Relaxed point defects in TaW4N6 (P63/mcm)

Each is one defect in a periodic cell, named by the atoms that it adds and removes. Nearby atoms may have rearranged, and its site needn't be the most stable one. Unless it was free, the lattice is the bulk crystal's, which may come from another functional.

One N vacancy (N47Ta8W32), relaxed in r2SCAN:
87
Lattice="-9.8676 0 0 4.9338 -8.5456 0 0 0 11.1542" pbc="T T T"
W 0.017 -5.698 0.008
W -4.917 -2.848 0.008
N -5.751 -7.118 1.438
N -0.853 -7.093 1.434
N -3.289 -5.721 1.448
N 1.641 -5.709 1.444
N -5.728 -4.277 1.447
N -0.794 -4.269 1.447
N -8.223 -2.824 1.448
N -3.293 -2.836 1.444
N -5.787 -1.452 1.434
N -0.817 -1.428 1.438
N -3.276 0 1.433
W -2.451 -7.112 2.792
W 2.472 -7.126 2.779
W -4.921 -5.703 2.788
W 0.009 -5.692 2.788
Ta -7.39 -4.274 2.793
Ta -2.456 -4.272 2.793
W -4.925 -2.854 2.788
W 0.013 -2.843 2.788
W -7.385 -1.433 2.792
W -2.461 -1.419 2.779
Ta -9.851 0 2.781
Ta -4.946 0 2.77
N -0.815 -7.11 4.138
N 4.109 -7.126 4.131
N -3.294 -5.715 4.136
N 1.643 -5.722 4.129
N -5.73 -4.285 4.134
N -0.797 -4.261 4.134
N -8.228 -2.831 4.136
N -3.291 -2.823 4.129
N -5.749 -1.436 4.138
N -0.824 -1.42 4.131
N -8.185 0 4.124
N -3.268 0 4.12
W -2.462 -7.123 5.572
W 2.468 -7.129 5.57
W -4.935 -5.699 5.577
W -0.006 -5.716 5.574
W -4.94 -2.829 5.574
W -0.001 -2.847 5.577
W -7.395 -1.423 5.572
W -2.466 -1.417 5.57
N -4.107 -7.102 7.016
N 0.827 -7.109 7.021
N -1.636 -5.719 7.024
N 3.296 -5.711 7.018
N -4.136 -4.273 7.018
N 0.798 -4.273 7.018
N -6.57 -2.826 7.024
N -1.637 -2.835 7.018
N -4.107 -1.437 7.021
N 0.827 -1.444 7.016
N -6.601 0 7.022
N -1.666 0 7.016
W -2.472 -7.127 8.362
W 2.464 -7.121 8.36
W -4.939 -5.693 8.362
W 0.001 -5.701 8.365
Ta -2.47 -4.276 8.365
Ta 2.464 -4.27 8.365
W -0.006 -2.853 8.362
W -4.933 -2.845 8.365
W -7.406 -1.418 8.362
W -2.47 -1.424 8.36
Ta -4.945 0 8.375
Ta -0.005 0 8.355
N -4.115 -7.104 9.7
N 0.831 -7.106 9.712
N -1.628 -5.734 9.722
N 3.296 -5.716 9.709
N -4.134 -4.271 9.709
N 0.8 -4.274 9.709
N -6.562 -2.811 9.722
N -1.638 -2.829 9.709
N -4.103 -1.44 9.712
N 0.819 -1.441 9.7
N -6.63 0 9.719
N -1.669 0 9.703
W -2.525 -7.071 11.145
W 2.459 -7.128 11.146
W -7.459 -1.475 11.145
W -2.474 -1.417 11.146
W -4.92 -5.711 11.151
W 0.014 -2.834 11.151
